Relaxed point defects in Hf7SiO16 (P1)

Each is one defect in a periodic cell, named by the atoms that it adds and removes. Nearby atoms may have rearranged, and its site needn't be the most stable one. Unless it was free, the lattice is the bulk crystal's, which may come from another functional.

O in place of one Si atom (Hf28O65Si3, charge -4), loosely relaxed in r2SCAN:
96
Lattice="-6.8453 7.3323 0.0054 -0.9916 -0.922 -10.0242 -7.7716 -7.3639 0.0145" pbc="T T T"
O -6.79 -4.289 -9.311
O -4.942 -2.145 -9.219
O -2.94 -0.669 -9.246
O -8.838 -6.144 -9.148
O -8.344 1.204 -9.149
O -6.324 2.857 -9.15
O -12.34 -2.633 -9.02
O -10.031 -0.718 -8.978
O -12.433 0.394 -8.833
O -4.899 0.677 -8.768
O -8.819 -2.844 -8.723
O -10.112 2.937 -8.745
O -8.268 4.602 -8.702
O -10.786 -4.58 -8.628
O -7.107 -0.916 -8.382
O -14.453 -0.942 -8.326
O -12.01 1.667 -8.174
Hf -10.717 -2.393 -7.865
Hf -3.329 -2.402 -7.894
Hf -6.733 1.092 -7.856
Hf -7.201 -6.284 -7.828
Hf -6.733 -2.805 -7.777
Hf -10.097 0.915 -7.784
Hf -2.833 0.927 -7.825
Hf -6.241 4.529 -7.753
O -7.457 -4.496 -6.797
O -5.011 -3.13 -6.717
O -10.831 -0.72 -6.676
O -3.44 -0.75 -6.707
O -6.942 2.81 -6.731
O -9.012 -6.618 -6.61
O -8.493 0.747 -6.609
O -12.367 -3.07 -6.527
O -10.111 -3.446 -6.124
O -7.682 -2.112 -6.083
O -13.393 0.24 -6.051
O -6.066 0.186 -6.122
O -9.606 3.934 -6.121
O -3.814 1.79 -6.003
O -7.202 5.225 -6.03
O -10.98 1.799 -5.821
Si -11.635 -4.002 -5.274
Si -4.261 -3.936 -5.254
Hf -8.428 -3.9 -5.153
Hf -8.269 -7.734 -5.079
Hf -7.82 -0.388 -5.079
Hf -7.948 3.452 -5.08
Hf -4.432 -0.075 -5.045
Hf -11.7 -0.032 -4.977
O -5.778 -3.963 -4.347
O -4.31 -1.961 -4.265
O -5.333 3.338 -4.269
O -9.618 -0.276 -4.198
O -8.245 -5.634 -4.078
O -11.644 -1.906 -4.106
O -2.288 -0.271 -4.068
O -7.693 1.695 -4.031
O -10.452 -4.226 -3.927
O -9.887 3.22 -3.865
O -8.196 -2.499 -3.661
O -6.321 -0.494 -3.658
O -13.669 -0.491 -3.63
O -7.717 4.867 -3.604
O -4.304 1.073 -3.405
O -11.594 1.081 -3.302
Hf -6.112 -2.45 -2.939
Hf -5.614 4.932 -2.896
Hf -10.053 -2.035 -2.763
Hf -2.785 -2.01 -2.804
Hf -2.32 1.398 -2.786
Hf -6.607 -5.906 -2.59
Hf -9.628 1.269 -2.606
Hf -6.104 1.503 -2.622
O -6.775 -4.079 -1.812
O -4.512 -2.552 -1.774
O -8.479 -6.336 -1.66
O -11.788 -2.611 -1.696
O -9.86 -0.491 -1.677
O -6.248 3.255 -1.735
O -2.983 -0.372 -1.563
O -7.813 1.085 -1.586
O -9.456 -3.288 -1.207
O -7.103 -1.673 -1.183
O -8.943 4.366 -1.168
O -10.404 2.211 -1.078
O -6.569 5.647 -1.138
O -3.245 1.945 -1.01
O -12.945 0.609 -0.936
O -5.347 0.546 -0.81
Si -3.706 0.414 -0.184
Hf -3.879 -3.54 -0.102
Hf -7.761 -3.387 -0.143
Hf -7.324 3.994 -0.081
Hf -11.253 -3.6 -0.039
Hf -7.329 -0.06 0.001
Hf -14.558 -0.041 -0.038

O in place of one Si atom (Hf28O65Si3, charge -6), loosely relaxed in r2SCAN:
96
Lattice="-6.8453 7.3323 0.0054 -0.9916 -0.922 -10.0242 -7.7716 -7.3639 0.0145" pbc="T T T"
O -6.812 -3.807 -9.485
O -4.856 -1.983 -9.262
O -8.382 1.239 -9.246
O -6.308 2.845 -9.229
O -8.443 -6.111 -9.057
O -12.198 -2.783 -8.969
O -10.146 -0.575 -9.027
O -2.593 -0.643 -9.01
O -4.934 0.616 -8.911
O -10.631 -4.827 -8.797
O -8.982 -2.765 -8.766
O -10.159 3.018 -8.788
O -12.171 1.683 -8.57
O -8.174 4.526 -8.606
O -14.198 -0.962 -8.398
O -7.237 -0.882 -8.408
Hf -6.757 1.136 -7.979
Hf -3.251 -2.335 -7.908
Hf -6.707 -2.75 -7.766
Hf -10.29 1.047 -7.843
Hf -6.12 4.493 -7.797
Hf -10.691 -2.175 -7.727
Hf -2.654 0.891 -7.716
Hf -13.703 0.839 -7.59
O -11.886 -0.363 -7.265
O -7.348 -4.538 -6.896
O -4.986 -3.054 -6.754
O -6.635 2.807 -6.752
O -3.462 -0.732 -6.665
O -8.51 1.229 -6.671
O -8.881 -6.688 -6.527
O -12.263 -2.956 -6.431
O -9.839 -0.818 -6.352
O -6.154 0.157 -6.263
O -10.056 -3.616 -6.23
O -9.597 3.968 -6.141
O -7.129 5.21 -6.099
O -7.597 -2.174 -6.032
O -3.874 1.75 -6.025
O -11.065 1.872 -5.944
O -13.428 0.34 -5.599
Hf -8.021 -0.284 -5.362
Si -11.643 -4.078 -5.287
Si -4.299 -3.858 -5.259
Hf -7.896 3.387 -5.255
Hf -8.375 -3.975 -5.229
Hf -11.451 -0.093 -5.179
Hf -4.589 -0.122 -5.088
Hf -7.373 6.828 -4.959
O -5.877 -3.992 -4.381
O -4.367 -2.042 -4.389
O -5.336 3.356 -4.286
O -7.631 1.711 -4.171
O -8.341 -5.651 -4.031
O -10.54 -4.249 -3.956
O -11.687 -1.759 -4.014
O -2.36 -0.313 -4.04
O -9.522 -0.235 -4.015
O -9.979 3.182 -3.893
O -6.447 -0.536 -3.811
O -8.308 -2.667 -3.669
O -7.787 4.799 -3.725
O -11.658 1.014 -3.465
O -4.401 1.006 -3.45
O -13.96 -0.563 -3.338
Hf -6.276 -2.441 -2.979
Hf -2.851 -2.071 -2.884
Hf -5.629 4.921 -2.856
Hf -2.351 1.37 -2.79
Hf -6.627 -5.889 -2.712
Hf -10.063 -2.032 -2.712
Hf -6.215 1.5 -2.719
Hf -9.806 1.252 -2.522
O -4.596 -2.47 -1.879
O -6.79 -4.091 -1.798
O -6.343 3.242 -1.782
O -11.799 -2.681 -1.684
O -7.927 1.084 -1.667
O -8.518 -6.235 -1.567
O -10.024 -0.49 -1.572
O -3.012 -0.361 -1.562
O -7.325 -1.66 -1.298
O -9.47 -3.358 -1.233
O -8.987 4.349 -1.233
O -12.874 0.643 -1.055
O -3.431 1.917 -1.136
O -10.642 2.285 -1.128
O -6.553 5.654 -1.06
O -5.508 0.464 -0.89
Si -3.922 0.404 -0.304
Hf -7.778 -3.44 -0.077
Hf -3.967 -3.431 -0.136
Hf -7.362 4.032 -0.099
Hf -11.19 -3.702 -0.048
Hf -7.469 -0.081 -0.044
Hf -14.412 0.056 -0.046

O in place of one Si atom (Hf28O65Si3, charge -1, atomic moments summing to 0.9 μB), loosely relaxed in r2SCAN:
96
Lattice="-6.8453 7.3323 0.0054 -0.9916 -0.922 -10.0242 -7.7716 -7.3639 0.0145" pbc="T T T"
Hf -8.297 -0.926 -9.957
Hf -1.09 -0.891 -9.991
Hf -4.909 -4.474 -9.89
O -3.074 -0.649 -9.262
O -8.85 -6.188 -9.184
O -6.863 -4.402 -9.205
O -8.306 1.203 -9.147
O -6.348 2.951 -9.145
O -12.308 -2.603 -9.026
O -4.997 -2.56 -9.015
O -10.071 -0.678 -8.993
O -4.889 0.827 -8.841
O -8.78 -2.785 -8.676
O -8.334 4.704 -8.683
O -10.723 -4.54 -8.643
O -10.089 2.888 -8.631
O -14.289 -0.875 -8.49
O -12.054 1.281 -8.452
O -7.018 -0.905 -8.367
Hf -7.151 -6.22 -7.861
Hf -10.69 -2.379 -7.855
Hf -3.388 -2.445 -7.763
Hf -6.724 1.119 -7.825
Hf -6.225 4.569 -7.759
Hf -6.729 -2.817 -7.732
Hf -10.137 0.93 -7.742
Hf -2.88 0.993 -7.734
O -8.998 -6.64 -6.657
O -7.444 -4.524 -6.738
O -10.804 -0.743 -6.653
O -3.478 -0.728 -6.682
O -6.927 2.844 -6.73
O -8.472 0.756 -6.587
O -12.386 -3.051 -6.528
O -5.048 -3.127 -6.518
O -10.126 -3.409 -6.104
O -7.682 -2.099 -6.058
O -13.387 0.213 -6.105
O -6.033 0.215 -6.088
O -7.242 5.246 -6.067
O -3.792 1.832 -5.962
O -9.631 3.891 -6.036
O -11.052 1.757 -5.838
Si -4.295 -4.014 -5.193
Si -11.644 -3.914 -5.222
Hf -8.277 -7.732 -5.118
Hf -8.454 -3.824 -5.149
Hf -7.769 -0.372 -5.081
Hf -7.923 3.461 -5.09
Hf -11.737 -0.108 -5.002
Hf -4.414 -0.078 -4.967
O -5.797 -4.058 -4.188
O -11.631 -2.017 -4.184
O -9.586 -0.255 -4.154
O -5.369 3.334 -4.226
O -8.232 -5.613 -4.133
O -4.312 -1.939 -4.083
O -2.266 -0.28 -4.057
O -7.717 1.711 -4.01
O -10.403 -4.196 -3.885
O -9.952 3.149 -3.807
O -13.643 -0.476 -3.667
O -8.181 -2.468 -3.62
O -6.299 -0.45 -3.618
O -7.743 4.836 -3.573
O -4.251 1.112 -3.361
O -11.581 1.01 -3.316
Hf -6.593 -5.703 -2.857
Hf -5.661 4.952 -2.876
Hf -6.096 -2.393 -2.811
Hf -10.063 -2.038 -2.775
Hf -9.537 1.289 -2.765
Hf -2.236 1.392 -2.837
Hf -2.793 -2.068 -2.686
Hf -6.076 1.55 -2.617
O -6.814 -4.07 -1.762
O -8.292 -6.338 -1.712
O -11.814 -2.489 -1.687
O -9.88 -0.426 -1.666
O -6.234 3.291 -1.684
O -4.499 -2.643 -1.636
O -7.824 1.087 -1.592
O -2.929 -0.365 -1.502
O -9.466 -3.158 -1.175
O -9.021 3.991 -1.16
O -7.062 -1.641 -1.107
O -10.807 1.955 -1.067
O -3.114 2.067 -1.089
O -6.667 5.723 -1.117
O -12.753 0.736 -0.991
O -5.261 0.622 -0.8
O -11.448 0.777 -0.539
Si -3.619 0.675 -0.281
Hf -7.81 -3.363 -0.082
Hf -11.254 -3.502 -0.023
Hf -7.326 4.006 -0.043

O in place of one Si atom (Hf28O65Si3, charge -3, atomic moments summing to 0.9 μB), loosely relaxed in r2SCAN:
96
Lattice="-6.8453 7.3323 0.0054 -0.9916 -0.922 -10.0242 -7.7716 -7.3639 0.0145" pbc="T T T"
Hf -4.877 -4.572 -9.986
Hf -8.258 -0.966 -9.953
Hf -1.118 -0.942 -10.001
O -3.134 -0.685 -9.324
O -8.923 -6.224 -9.186
O -6.86 -4.416 -9.206
O -8.284 1.17 -9.181
O -6.352 2.943 -9.145
O -12.32 -2.599 -9.026
O -5.016 -2.597 -9.016
O -10.036 -0.715 -8.987
O -4.862 0.872 -8.848
O -8.763 -2.802 -8.658
O -8.338 4.698 -8.671
O -10.708 -4.525 -8.617
O -10.052 2.853 -8.631
O -14.342 -0.917 -8.443
O -6.982 -0.923 -8.356
O -12.015 1.324 -8.332
Hf -7.126 -6.271 -7.924
Hf -10.691 -2.379 -7.861
Hf -3.419 -2.493 -7.809
Hf -10.121 0.911 -7.778
Hf -2.874 0.982 -7.753
Hf -6.719 1.106 -7.835
Hf -6.699 -2.862 -7.743
Hf -6.239 4.548 -7.747
O -7.46 -4.557 -6.76
O -8.996 -6.668 -6.669
O -10.835 -0.743 -6.673
O -3.496 -0.743 -6.741
O -6.967 2.828 -6.735
O -8.466 0.719 -6.609
O -5.044 -3.154 -6.523
O -12.388 -3.084 -6.538
O -10.12 -3.391 -6.101
O -13.365 0.214 -6.102
O -6.038 0.224 -6.097
O -9.613 3.918 -6.055
O -7.652 -2.115 -6.048
O -3.781 1.822 -5.982
O -7.21 5.223 -6.035
O -11.004 1.775 -5.786
Si -4.262 -3.972 -5.163
Si -11.644 -3.925 -5.227
Hf -8.441 -3.839 -5.169
Hf -8.247 -7.732 -5.138
Hf -7.797 -0.377 -5.068
Hf -7.946 3.446 -5.063
Hf -11.684 -0.068 -4.977
Hf -4.423 -0.117 -5.009
O -5.812 -4.086 -4.188
O -11.667 -2.012 -4.183
O -4.34 -2.006 -4.185
O -9.619 -0.33 -4.219
O -5.368 3.311 -4.234
O -8.237 -5.631 -4.145
O -2.278 -0.304 -4.112
O -7.7 1.685 -4.027
O -10.416 -4.216 -3.912
O -9.899 3.189 -3.813
O -8.177 -2.507 -3.613
O -13.641 -0.47 -3.647
O -6.283 -0.494 -3.645
O -7.735 4.845 -3.561
O -4.268 1.089 -3.418
O -11.582 1.041 -3.245
Hf -2.263 1.374 -2.87
Hf -5.65 4.942 -2.88
Hf -6.614 -5.747 -2.842
Hf -6.116 -2.431 -2.834
Hf -10.06 -2.035 -2.772
Hf -2.794 -2.036 -2.724
Hf -9.555 1.247 -2.597
Hf -6.078 1.527 -2.647
O -6.864 -4.11 -1.77
O -8.363 -6.394 -1.735
O -4.498 -2.691 -1.71
O -11.809 -2.616 -1.718
O -9.93 -0.487 -1.686
O -6.341 3.275 -1.728
O -2.993 -0.297 -1.6
O -7.709 0.92 -1.641
O -9.453 -3.145 -1.141
O -7.013 -1.693 -1.085
O -3.115 2.085 -1.113
O -6.497 5.725 -1.083
O -9.993 2.239 -1.018
O -8.954 4.566 -0.994
O -12.882 0.68 -0.904
O -5.244 0.637 -0.78
Si -3.605 0.688 -0.31
Hf -7.805 -3.379 -0.063
O -12.349 1.648 -0.139
Hf -11.239 -3.506 -0.006
Hf -7.329 4.005 -0.035

O in place of one Si atom (Hf28O65Si3, charge -5, atomic moments summing to 0.8 μB), loosely relaxed in r2SCAN:
96
Lattice="-6.8453 7.3323 0.0054 -0.9916 -0.922 -10.0242 -7.7716 -7.3639 0.0145" pbc="T T T"
O -6.801 -3.815 -9.518
O -4.862 -1.974 -9.258
O -8.377 1.228 -9.246
O -6.309 2.853 -9.224
O -8.427 -6.117 -9.076
O -12.192 -2.769 -8.966
O -10.14 -0.587 -8.993
O -2.598 -0.637 -9.013
O -4.927 0.628 -8.892
O -10.618 -4.818 -8.801
O -10.163 3.016 -8.796
O -8.954 -2.767 -8.748
O -12.168 1.65 -8.601
O -8.176 4.527 -8.604
O -14.195 -0.964 -8.405
O -7.226 -0.874 -8.391
Hf -6.756 1.142 -7.969
Hf -3.251 -2.331 -7.912
Hf -6.685 -2.75 -7.798
Hf -10.291 1.047 -7.835
Hf -6.119 4.497 -7.796
Hf -10.683 -2.19 -7.711
Hf -2.667 0.894 -7.717
Hf -13.7 0.83 -7.605
O -11.888 -0.362 -7.253
O -7.327 -4.544 -6.939
O -4.982 -3.06 -6.766
O -3.471 -0.727 -6.668
O -8.509 1.207 -6.656
O -6.65 2.815 -6.743
O -8.88 -6.683 -6.538
O -12.264 -2.97 -6.428
O -9.846 -0.835 -6.305
O -10.042 -3.618 -6.198
O -6.163 0.184 -6.229
O -9.59 3.977 -6.132
O -7.115 5.223 -6.094
O -7.578 -2.181 -6.043
O -3.865 1.748 -6.001
O -11.054 1.871 -5.94
O -13.429 0.362 -5.603
Hf -8.018 -0.314 -5.355
Si -11.656 -4.074 -5.271
Hf -8.328 -4.014 -5.274
Si -4.314 -3.838 -5.281
Hf -7.887 3.411 -5.255
Hf -11.474 -0.101 -5.163
Hf -4.583 -0.11 -5.08
Hf -0.531 -0.493 -4.961
O -5.883 -4.004 -4.389
O -4.379 -2.045 -4.393
O -5.373 3.341 -4.284
O -7.757 1.75 -4.084
O -8.354 -5.653 -4.033
O -11.686 -1.8 -4.044
O -2.371 -0.293 -4.042
O -10.575 -4.204 -3.903
O -9.49 -0.296 -3.932
O -10.01 3.2 -3.893
O -6.464 -0.524 -3.802
O -8.304 -2.711 -3.697
O -7.801 4.824 -3.721
O -11.615 1.012 -3.453
O -13.935 -0.567 -3.351
O -4.418 1.01 -3.431
Hf -6.28 -2.446 -2.984
Hf -2.857 -2.026 -2.869
Hf -10.065 -2.138 -2.797
Hf -2.355 1.38 -2.778
Hf -5.642 4.917 -2.845
Hf -6.613 -5.894 -2.718
Hf -9.73 1.433 -2.708
Hf -6.236 1.473 -2.697
O -4.597 -2.471 -1.883
O -6.782 -4.097 -1.803
O -6.358 3.228 -1.778
O -11.789 -2.627 -1.676
O -7.981 1.029 -1.662
O -8.507 -6.243 -1.577
O -3.014 -0.35 -1.552
O -9.992 -0.488 -1.542
O -9.474 -3.368 -1.251
O -7.368 -1.654 -1.312
O -10.589 2.256 -1.191
O -8.987 4.356 -1.243
O -12.862 0.625 -1.067
O -3.427 1.927 -1.122
O -6.564 5.651 -1.064
O -5.517 0.474 -0.877
Si -3.924 0.416 -0.29
Hf -3.955 -3.477 -0.165
Hf -7.777 -3.438 -0.081
Hf -7.367 4.028 -0.088
Hf -11.186 -3.683 -0.038
Hf -7.475 -0.085 -0.022
Hf -14.414 0.059 -0.047

Hf in place of one O atom (Hf29O63Si4, charge +2, atomic moments summing to 1.5 μB), loosely relaxed in r2SCAN:
96
Lattice="-6.8453 7.3323 0.0054 -0.9916 -0.922 -10.0242 -7.7716 -7.3639 0.0145" pbc="T T T"
Hf -11.635 2.646 -9.96
O -6.681 -3.879 -9.417
O -12.283 -2.282 -9.312
O -8.303 1.134 -9.254
O -10.556 -0.552 -9.211
O -2.782 -0.493 -9.157
O -6.291 2.95 -9.225
O -8.709 -5.997 -9.074
O -4.722 -2.547 -8.955
O -8.945 -2.576 -8.795
O -4.74 0.934 -8.751
O -6.914 -1.024 -8.694
O -8.281 4.662 -8.729
O -10.775 -4.433 -8.603
O -10.042 2.804 -8.612
O -14.297 -0.883 -8.365
O -12.208 1.339 -8.402
Hf -6.702 1.069 -7.924
Hf -10.732 -2.38 -7.843
Hf -6.279 4.549 -7.788
Hf -7.199 -6.305 -7.686
Hf -3.21 -2.464 -7.655
Hf -6.583 -2.774 -7.634
Hf -10.274 1.03 -7.583
Hf -2.807 1.114 -7.601
O -7.429 -4.464 -6.845
O -8.477 0.62 -6.776
O -6.951 2.786 -6.826
O -12.4 -3.093 -6.658
O -10.822 -0.743 -6.659
O -3.413 -0.703 -6.667
O -8.982 -6.559 -6.464
O -4.959 -3.131 -6.5
O -6.053 0.115 -6.228
O -10.134 -3.439 -6.108
O -7.714 -2.124 -6.082
O -7.265 5.242 -6.14
O -13.41 0.141 -5.992
O -9.566 3.816 -5.955
O -3.837 1.846 -5.917
O -11.023 1.757 -5.776
Si -11.68 -3.879 -5.237
Hf -8.435 -3.917 -5.169
Hf -7.853 -0.377 -5.152
Si -4.293 -3.949 -5.11
Hf -7.78 3.456 -5.123
Hf -0.525 -0.464 -4.997
Hf -4.463 -0.09 -4.997
Hf -11.764 -0.171 -4.93
O -11.672 -2.136 -4.279
O -5.492 3.321 -4.341
O -5.841 -4.099 -4.232
O -4.349 -2.063 -4.202
O -7.856 1.655 -4.173
O -9.641 -0.362 -4.098
O -8.217 -5.65 -4.026
O -2.339 -0.303 -4.009
O -10.413 -4.204 -3.865
O -6.33 -0.477 -3.779
O -10.044 3.205 -3.664
O -7.74 4.928 -3.667
O -8.193 -2.558 -3.635
O -13.619 -0.526 -3.591
O -4.304 1.113 -3.368
O -11.639 1.004 -3.311
Hf -6.116 -2.434 -2.978
Hf -2.281 1.391 -2.85
Hf -5.69 4.896 -2.87
Hf -10.064 -2.15 -2.833
Hf -9.673 1.347 -2.829
Hf -6.596 -5.785 -2.661
Hf -2.843 -2.087 -2.744
Hf -6.206 1.52 -2.748
O -11.8 -2.688 -1.769
O -6.407 3.264 -1.805
O -6.663 -4.045 -1.693
O -8.035 1.029 -1.745
O -8.331 -6.334 -1.627
O -10.191 -0.519 -1.606
O -2.962 -0.405 -1.39
O -9.383 -3.104 -1.158
O -6.942 -1.531 -1.161
O -9.044 4.084 -1.176
O -6.636 5.671 -1.139
O -5.675 0.735 -1.022
O -3.032 2.061 -1.04
O -10.586 1.817 -0.95
O -12.62 0.454 -0.801
Hf -4.919 -1.076 -0.54
Si -10.986 0.188 -0.342
Hf -11.198 -3.534 -0.056
Hf -7.719 -3.28 -0.062
Hf -7.334 3.98 -0.095
Hf -14.504 -0.033 -0.002
Hf -7.567 0.141 -0.013
Si -3.173 0.771 -0.005

Hf in place of one O atom (Hf29O63Si4, charge +4), loosely relaxed in r2SCAN:
96
Lattice="-6.8453 7.3323 0.0054 -0.9916 -0.922 -10.0242 -7.7716 -7.3639 0.0145" pbc="T T T"
Si -4.041 -0.259 -9.817
O -6.478 -3.652 -9.375
O -12.319 -2.301 -9.316
O -10.593 -0.575 -9.234
O -8.492 1.158 -9.207
O -6.343 2.887 -9.226
O -8.649 -5.832 -8.979
O -2.595 -0.394 -9.036
O -9.027 -2.639 -8.903
O -4.684 -1.725 -8.942
O -7.104 -0.983 -8.702
O -4.76 0.837 -8.697
O -10.297 2.96 -8.735
O -8.288 4.617 -8.738
O -10.932 -4.441 -8.549
O -12.244 1.281 -8.542
O -14.329 -0.863 -8.345
Hf -10.757 -2.41 -7.85
Hf -6.752 1.074 -7.938
Hf -6.287 4.541 -7.77
Hf -7.157 -6.281 -7.658
Hf -10.268 1.056 -7.704
Hf -3.156 -2.344 -7.637
Hf -6.591 -2.607 -7.527
Hf -2.764 1.217 -7.513
O -7.278 -4.395 -6.865
O -6.888 2.777 -6.797
O -10.773 -0.721 -6.717
O -8.501 0.724 -6.749
O -12.425 -3.033 -6.612
O -4.901 -2.996 -6.523
O -3.256 -0.646 -6.547
O -8.935 -6.316 -6.323
O -6.056 -0.016 -6.299
O -7.348 5.254 -6.16
O -10.153 -3.517 -6.14
O -7.841 -2.123 -6.059
O -9.57 3.737 -6.079
O -13.411 0.097 -5.989
O -11.086 1.724 -5.9
O -3.913 1.855 -5.884
Hf -8.44 -4.03 -5.23
Si -11.701 -3.869 -5.214
Hf -7.862 -0.333 -5.18
Si -11.116 3.279 -5.235
Hf -7.817 3.438 -5.144
Hf -0.523 -0.443 -4.986
Hf -11.735 -0.231 -4.987
Hf -4.474 -0.046 -4.992
O -5.765 -4.058 -4.333
O -11.646 -2.178 -4.281
O -5.502 3.304 -4.299
O -7.836 1.645 -4.173
O -9.614 -0.416 -4.102
O -4.318 -1.897 -4.046
O -8.16 -5.642 -3.941
O -10.415 -4.243 -3.867
O -2.255 -0.27 -3.869
O -6.354 -0.48 -3.772
O -10.019 3.194 -3.796
O -7.746 4.885 -3.681
O -8.152 -2.718 -3.614
O -13.625 -0.565 -3.585
O -11.621 0.982 -3.391
O -4.298 1.09 -3.311
Hf -6.121 -2.485 -3.077
Hf -9.661 1.311 -2.88
Hf -5.683 4.868 -2.855
Hf -10.026 -2.236 -2.839
Hf -2.762 -2.074 -2.784
Hf -2.267 1.433 -2.765
Hf -6.205 1.538 -2.746
Hf -6.562 -5.859 -2.635
O -11.785 -2.739 -1.769
O -8.023 1.028 -1.768
O -6.415 3.247 -1.768
O -6.428 -4.088 -1.654
O -8.298 -6.308 -1.552
O -10.124 -0.61 -1.597
O -9.121 3.998 -1.254
O -9.362 -3.255 -1.167
O -6.914 -1.546 -1.219
O -3.06 -0.429 -1.23
O -6.739 5.643 -1.173
O -5.667 0.73 -0.965
O -10.605 1.703 -1.033
O -12.61 0.344 -0.853
O -3.012 1.938 -0.91
Hf -4.987 -1.041 -0.54
Si -10.989 0.074 -0.362
Hf -7.663 -3.288 -0.149
Hf -10.765 3.447 -0.116
Hf -7.416 3.977 -0.113
Hf -11.244 -3.631 -0.049
Hf -14.457 -0.083 -0.012
Hf -7.679 0.115 -0.039

Hf in place of one O atom (Hf29O63Si4, charge +6), loosely relaxed in r2SCAN:
96
Lattice="-6.8453 7.3323 0.0054 -0.9916 -0.922 -10.0242 -7.7716 -7.3639 0.0145" pbc="T T T"
Hf -5.153 -4.218 -9.956
Hf -7.941 -1.083 -9.876
O -12.09 -2.058 -9.255
O -3.154 -0.552 -9.286
O -6.239 3.357 -9.329
O -8.925 -6.158 -9.159
O -12.249 0.785 -9.226
O -8.115 1.302 -9.213
O -6.861 -4.437 -9.005
O -4.95 -2.556 -8.953
O -4.899 1.015 -8.892
O -14.183 -0.863 -8.776
O -8.446 4.693 -8.798
O -10.776 -4.377 -8.69
O -8.703 -2.762 -8.66
O -9.732 -0.525 -8.713
O -10.426 2.501 -8.692
O -6.856 -0.917 -8.232
Hf -7.295 -6.208 -7.839
Hf -10.552 -2.282 -7.776
Hf -6.599 1.072 -7.757
Hf -2.928 1.083 -7.791
Hf -3.337 -2.442 -7.679
Hf -6.247 4.681 -7.743
Hf -6.681 -2.845 -7.543
Hf -10.056 1.256 -7.097
O -6.767 2.874 -6.867
O -9.005 -6.599 -6.705
O -12.332 -2.968 -6.72
O -3.414 -0.72 -6.711
O -7.334 -4.577 -6.615
O -10.728 -0.609 -6.545
O -4.994 -3.061 -6.426
O -13.437 -0.007 -6.28
O -8.341 0.942 -6.311
O -9.569 3.45 -6.288
O -7.466 5.206 -6.213
O -10.121 -3.424 -6.094
O -7.764 -2.108 -6.025
O -6.03 0.141 -6.015
O -3.824 1.857 -6.011
O -11.349 1.801 -5.709
Si -11.715 -3.882 -5.364
Hf -0.581 -0.412 -5.205
Hf -7.823 3.282 -5.207
Hf -8.435 -3.9 -5.102
Si -4.406 -3.91 -5.049
Hf -11.917 -0.169 -4.974
Hf -4.375 -0.13 -4.981
Hf -7.715 -0.457 -4.932
O -5.447 3.35 -4.432
O -11.697 -2.106 -4.327
O -4.225 -2.094 -4.2
O -8.257 -5.703 -4.139
O -5.88 -4.066 -4.123
O -2.297 -0.356 -4.07
O -9.576 -0.404 -3.918
O -7.714 1.639 -3.874
O -9.976 3.105 -3.871
O -10.358 -4.129 -3.832
O -13.692 -0.53 -3.769
O -7.744 4.705 -3.715
O -8.116 -2.53 -3.582
O -6.225 -0.535 -3.548
O -4.283 1.143 -3.421
O -11.62 0.993 -3.324
Hf -10.105 -2.251 -2.958
Hf -5.685 4.893 -3.018
Hf -9.648 1.324 -2.924
Hf -2.27 1.372 -2.899
Hf -6.084 -2.474 -2.799
Hf -2.665 -2.078 -2.761
Hf -6.645 -5.79 -2.735
Hf -6.049 1.45 -2.572
O -11.805 -2.345 -1.783
O -8.422 -6.185 -1.696
O -4.372 -2.57 -1.726
O -6.104 3.259 -1.745
O -6.629 -4.149 -1.593
O -2.866 -0.343 -1.534
O -7.885 0.946 -1.421
O -6.98 5.708 -1.374
O -9.436 -2.946 -1.187
O -3.142 2.142 -1.158
O -9.076 3.527 -1.16
O -12.938 0.39 -1.073
O -10.373 0.562 -1.109
O -6.896 -1.737 -1.036
O -5.193 0.561 -0.768
Si -3.535 0.728 -0.314
Hf -11.207 -3.453 -0.153
Hf -7.103 4.097 -0.16
Hf -7.833 -3.359 -0.07
Hf -0.223 0.03 -0.147
Si -11.71 0.252 0.013
Hf -9.142 1.759 -0.004
